Relaxed structures: F-43m ZnTe(111)B on P-3m1 SrZn2As2(0001)

4 cells of ZnTe(111)B on 4 of SrZn2As2(0001), with [1-10] along [11-20]; the film is strained by −2.3% and −2.3% in the plane and +1.5% along its normal. The learned potential PET-MAD placed the film on the substrate, for up to three pairs of terminations. DFT then relaxed up to 6 Å on each side of the interface, with the rest of the substrate held and the rest of the film rigid, and the same atoms of each slab alone.

The interface (32 As, 16 Sr, 28 Te and 60 Zn atoms), relaxed in r2SCAN+rVV10:
136
Lattice="8.4045 0 0 -4.2022 7.2785 0 0 0 64.8" pbc="T T F"
Zn 2.1 1.214 6.783
Zn 6.303 1.214 6.783
Zn -0.001 4.853 6.783
Zn 4.202 4.853 6.783
As -0.003 2.425 7.131
As 4.199 2.425 7.131
As -2.104 6.065 7.131
As 2.098 6.065 7.131
Sr 0 0.004 9.237
Sr 4.203 0.004 9.237
Sr -2.101 3.643 9.237
Sr 2.101 3.643 9.237
As 2.101 1.213 11.208
As 6.303 1.213 11.208
As 0 4.852 11.208
As 4.202 4.852 11.208
Zn 0 2.426 11.928
Zn 4.202 2.426 11.928
Zn -2.101 6.065 11.928
Zn 2.101 6.065 11.928
Zn 2.101 1.213 13.796
Zn 6.303 1.213 13.796
Zn 0 4.852 13.796
Zn 4.202 4.852 13.796
As 0 2.426 14.517
As 4.202 2.426 14.517
As -2.101 6.065 14.517
As 2.101 6.065 14.517
Sr 0 0 16.486
Sr 4.202 0 16.486
Sr -2.101 3.639 16.486
Sr 2.101 3.639 16.486
As 2.101 1.213 18.455
As 6.303 1.213 18.455
As 0 4.852 18.455
As 4.202 4.852 18.455
Zn 0 2.426 19.175
Zn 4.202 2.426 19.175
Zn -2.101 6.065 19.175
Zn 2.101 6.065 19.175
Zn 2.101 1.213 21.043
Zn 6.303 1.213 21.043
Zn 0 4.852 21.043
Zn 4.202 4.852 21.043
As 0 2.426 21.764
As 4.202 2.426 21.764
As -2.101 6.065 21.764
As 2.101 6.065 21.764
Sr 0 0 23.733
Sr 4.202 0 23.733
Sr -2.101 3.639 23.733
Sr 2.101 3.639 23.733
As 2.101 1.213 25.702
As 6.303 1.213 25.702
As 0 4.852 25.702
As 4.202 4.852 25.702
Zn 0 2.426 26.422
Zn 4.202 2.426 26.422
Zn -2.101 6.065 26.422
Zn 2.101 6.065 26.422
Zn 2.101 1.213 28.29
Zn 6.303 1.213 28.29
Zn 0 4.852 28.29
Zn 4.202 4.852 28.29
As 0.002 2.424 28.988
As 4.205 2.429 29.007
As -2.103 6.06 29.007
As 2.109 6.06 29.008
Sr -0.001 0.044 30.974
Sr -2.064 3.616 30.977
Sr 2.061 3.614 30.974
Sr -0.002 7.277 30.972
As 4.192 4.854 32.903
As 2.075 1.224 32.991
As 6.316 1.224 32.99
As -0.007 4.83 32.991
Zn 4.198 2.297 33.575
Zn -1.996 6.127 33.576
Zn 1.986 6.128 33.572
Zn -0.003 2.424 33.669
Zn 4.18 4.852 35.217
Te -0.008 2.42 36.424
Te 4.196 2.409 36.539
Te -2.101 6.062 36.539
Te 2.077 6.068 36.545
Zn 2.014 1.252 37.483
Zn 6.372 1.257 37.487
Zn -0.015 4.755 37.487
Zn 4.191 4.846 37.73
Te 2.099 1.199 40.127
Te 6.302 1.2 40.13
Te -0.002 4.838 40.13
Te 4.2 4.839 40.257
Zn 2.097 3.626 41.095
Zn 6.3 3.626 41.095
Zn -0.004 7.266 41.095
Zn 4.198 7.266 41.095
Te 2.097 3.626 43.724
Te 6.3 3.626 43.724
Te -0.004 7.266 43.724
Te 4.198 7.266 43.724
Zn -0.004 2.413 44.661
Zn 4.198 2.413 44.661
Zn -2.105 6.053 44.661
Zn 2.097 6.053 44.661
Te -0.004 2.413 47.29
Te 4.198 2.413 47.29
Te -2.105 6.053 47.29
Te 2.097 6.053 47.29
Zn 2.097 1.2 48.227
Zn 6.3 1.2 48.227
Zn -0.004 4.84 48.227
Zn 4.198 4.84 48.227
Te 2.097 1.2 50.856
Te 6.3 1.2 50.856
Te -0.004 4.84 50.856
Te 4.198 4.84 50.856
Zn 2.097 3.626 51.792
Zn 6.3 3.626 51.792
Zn -0.004 7.266 51.792
Zn 4.198 7.266 51.792
Te 2.107 3.635 54.405
Te 6.291 3.635 54.405
Te -0.004 7.269 54.444
Te 4.198 7.259 54.405
Zn -0.002 2.418 55.298
Zn 4.201 2.429 55.396
Zn -2.115 6.051 55.399
Zn 2.109 6.05 55.397
Te -0.001 2.417 57.962
Te 4.197 2.701 58.033
Te -2.355 5.915 58.038
Te 2.336 5.917 58.035
Zn 2.261 1.109 58.073
Zn 6.141 1.114 58.071
Zn -0.009 5.029 58.069

The strained slab of F-43m ZnTe(111)B alone (28 Te and 28 Zn atoms), relaxed in r2SCAN+rVV10:
56
Lattice="8.4045 0 0 -4.2022 7.2785 0 0 0 35.84" pbc="T T F"
Zn 4.189 4.837 6.593
Te -0.014 2.412 7.366
Te 4.193 2.449 7.701
Te -2.146 6.03 7.7
Te 2.126 6.029 7.72
Zn 1.933 1.29 8.579
Zn 6.442 1.288 8.581
Zn -0.017 4.662 8.58
Zn 4.196 4.835 9.049
Te 2.098 1.191 11.25
Te 6.304 1.191 11.253
Te -0.001 4.826 11.253
Te 4.202 4.828 11.528
Zn 2.099 3.616 12.252
Zn 6.301 3.616 12.252
Zn -0.002 7.255 12.252
Zn 4.2 7.255 12.252
Te 2.099 3.616 14.881
Te 6.301 3.616 14.881
Te -0.002 7.255 14.881
Te 4.2 7.255 14.881
Zn -0.002 2.403 15.818
Zn 4.2 2.403 15.818
Zn -2.103 6.042 15.818
Zn 2.099 6.042 15.818
Te -0.002 2.403 18.447
Te 4.2 2.403 18.447
Te -2.103 6.042 18.447
Te 2.099 6.042 18.447
Zn 2.099 1.19 19.384
Zn 6.301 1.19 19.384
Zn -0.002 4.829 19.384
Zn 4.2 4.829 19.384
Te 2.099 1.19 22.013
Te 6.301 1.19 22.013
Te -0.002 4.829 22.013
Te 4.2 4.829 22.013
Zn 2.099 3.616 22.95
Zn 6.301 3.616 22.95
Zn -0.002 7.255 22.95
Zn 4.2 7.255 22.95
Te 2.109 3.624 25.562
Te 6.293 3.625 25.562
Te 4.2 7.249 25.562
Te -0.002 7.258 25.601
Zn 0 2.408 26.456
Zn 4.202 2.418 26.554
Zn -2.113 6.04 26.556
Zn 2.111 6.04 26.554
Te 0.001 2.406 29.119
Zn 2.263 1.098 29.23
Zn 6.143 1.104 29.228
Te 4.199 2.69 29.19
Zn -0.008 5.018 29.226
Te -2.353 5.905 29.195
Te 2.338 5.906 29.192

The interface (32 As, 16 Sr, 28 Te and 60 Zn atoms), relaxed in r2SCAN+rVV10:
136
Lattice="8.4045 0 0 -4.2022 7.2785 0 0 0 69.12" pbc="T T F"
Zn 2.1 1.214 7.034
Zn 6.303 1.214 7.034
Zn -0.001 4.853 7.034
Zn 4.202 4.853 7.034
As -0.003 2.425 7.382
As 4.199 2.425 7.382
As -2.104 6.065 7.382
As 2.098 6.065 7.382
Sr 0 0.004 9.488
Sr 4.203 0.004 9.488
Sr -2.101 3.643 9.488
Sr 2.101 3.643 9.488
As 2.101 1.213 11.459
As 6.303 1.213 11.459
As 0 4.852 11.459
As 4.202 4.852 11.459
Zn 0 2.426 12.179
Zn 4.202 2.426 12.179
Zn -2.101 6.065 12.179
Zn 2.101 6.065 12.179
Zn 2.101 1.213 14.047
Zn 6.303 1.213 14.047
Zn 0 4.852 14.047
Zn 4.202 4.852 14.047
As 0 2.426 14.767
As 4.202 2.426 14.767
As -2.101 6.065 14.767
As 2.101 6.065 14.767
Sr 0 0 16.736
Sr 4.202 0 16.736
Sr -2.101 3.639 16.736
Sr 2.101 3.639 16.736
As 2.101 1.213 18.706
As 6.303 1.213 18.706
As 0 4.852 18.706
As 4.202 4.852 18.706
Zn 0 2.426 19.426
Zn 4.202 2.426 19.426
Zn -2.101 6.065 19.426
Zn 2.101 6.065 19.426
Zn 2.101 1.213 21.294
Zn 6.303 1.213 21.294
Zn 0 4.852 21.294
Zn 4.202 4.852 21.294
As 0 2.426 22.014
As 4.202 2.426 22.014
As -2.101 6.065 22.014
As 2.101 6.065 22.014
Sr 0 0 23.983
Sr 4.202 0 23.983
Sr -2.101 3.639 23.983
Sr 2.101 3.639 23.983
As 2.101 1.213 25.952
As 6.303 1.213 25.952
As 0 4.852 25.952
As 4.202 4.852 25.952
Zn 0 2.426 26.673
Zn 4.202 2.426 26.673
Zn -2.101 6.065 26.673
Zn 2.101 6.065 26.673
Zn 2.101 1.213 28.541
Zn 6.303 1.213 28.541
Zn 0 4.852 28.541
Zn 4.202 4.852 28.541
As 0.004 2.424 29.244
As 4.206 2.42 29.247
As -2.093 6.066 29.247
As 2.102 6.065 29.248
Sr 2.11 3.643 31.225
Sr 6.298 3.643 31.223
Sr 4.205 7.271 31.225
Sr 4.204 0 31.26
As 4.198 4.856 33.225
As 2.089 1.222 33.295
As 6.307 1.222 33.284
As -0.004 4.847 33.285
Zn -0.004 2.429 33.658
Zn 4.202 2.447 33.754
Zn -2.118 6.058 33.754
Zn 2.116 6.058 33.756
Te 4.217 2.364 36.611
Te -2.029 6.105 36.611
Te 2.045 6.111 36.616
Zn 4.209 0.01 37.731
Zn 2.53 3.887 37.767
Zn 5.891 3.892 37.778
Zn 4.213 6.805 37.767
Te 0.011 0.024 40.334
Te 4.213 0.01 40.349
Te -2.074 3.639 40.339
Te 2.1 3.641 40.335
Zn 2.13 1.212 41.277
Zn 6.301 1.209 41.278
Zn 0.016 4.88 41.278
Zn 4.217 4.86 41.278
Te 2.105 1.225 43.91
Te 6.307 1.225 43.91
Te 0.004 4.864 43.91
Te 4.206 4.864 43.91
Zn 0.003 2.438 44.846
Zn 4.206 2.438 44.846
Zn -2.098 6.077 44.846
Zn 2.105 6.077 44.846
Te 0.004 2.438 47.475
Te 4.206 2.438 47.475
Te -2.098 6.077 47.475
Te 2.105 6.077 47.475
Zn 0.003 0.012 48.412
Zn 4.206 0.012 48.412
Zn -2.098 3.651 48.412
Zn 2.105 3.651 48.412
Te 0.004 0.012 51.041
Te 4.206 0.012 51.041
Te -2.098 3.651 51.041
Te 2.105 3.651 51.041
Zn 2.104 1.225 51.978
Zn 6.307 1.225 51.978
Zn 0.003 4.864 51.978
Zn 4.206 4.864 51.978
Te 2.105 1.225 54.607
Te 6.307 1.225 54.607
Te 0.004 4.864 54.607
Te 4.206 4.864 54.607
Zn -0.004 2.444 55.515
Zn 4.211 2.442 55.496
Zn -2.097 6.068 55.529
Zn 2.105 6.08 55.493
Te 4.38 2.538 58.148
Te -0.151 2.549 58.199
Te -2.088 5.888 58.228
Te 2.117 6.091 58.204
Zn 0.109 0.084 58.497
Zn 4.123 0.082 58.508
Zn 2.126 3.555 58.479
Zn 6.301 3.64 59.783
Te 6.002 3.306 62.134

The strained slab of F-43m ZnTe(111)B alone (28 Te and 28 Zn atoms), relaxed in r2SCAN+rVV10:
56
Lattice="8.4045 0 0 -4.2022 7.2785 0 0 0 40.32" pbc="T T F"
Te 4.227 2.37 7.385
Te -2.015 6.11 7.386
Te 2.054 6.12 7.384
Zn 4.221 0.016 8.544
Zn 2.596 3.929 8.581
Zn 5.851 3.926 8.59
Zn 4.224 6.743 8.58
Te 0.016 0.03 11.138
Te -2.071 3.644 11.145
Te 2.102 3.645 11.138
Te 4.218 0.014 11.16
Zn 2.137 1.215 12.081
Zn 6.303 1.213 12.082
Zn 0.019 4.887 12.082
Zn 4.218 4.865 12.084
Te 2.114 1.224 14.71
Te 6.316 1.224 14.71
Te 0.012 4.864 14.71
Te 4.215 4.864 14.71
Zn 0.012 2.438 15.647
Zn 4.215 2.438 15.647
Zn -2.089 6.077 15.647
Zn 2.113 6.077 15.647
Te 0.012 2.438 18.276
Te 4.215 2.438 18.276
Te -2.089 6.077 18.276
Te 2.114 6.077 18.276
Zn 0.012 0.011 19.213
Zn 4.214 0.011 19.213
Zn -2.089 3.651 19.213
Zn 2.113 3.651 19.213
Te 0.012 0.011 21.842
Te 4.215 0.011 21.842
Te -2.089 3.651 21.842
Te 2.114 3.651 21.842
Zn 2.113 1.224 22.779
Zn 6.316 1.224 22.779
Zn 0.012 4.864 22.779
Zn 4.215 4.864 22.779
Te 2.114 1.224 25.408
Te 6.316 1.224 25.408
Te 0.012 4.864 25.408
Te 4.215 4.864 25.408
Zn 0.004 2.444 26.316
Zn 4.22 2.442 26.297
Zn -2.088 6.068 26.329
Zn 2.114 6.079 26.294
Te 4.389 2.538 28.949
Te -0.142 2.549 28.999
Te -2.079 5.888 29.029
Te 2.125 6.091 29.005
Zn 0.118 0.083 29.298
Zn 4.132 0.082 29.309
Zn 2.135 3.555 29.279
Zn -2.094 3.64 30.584
Te 6.011 3.306 32.935
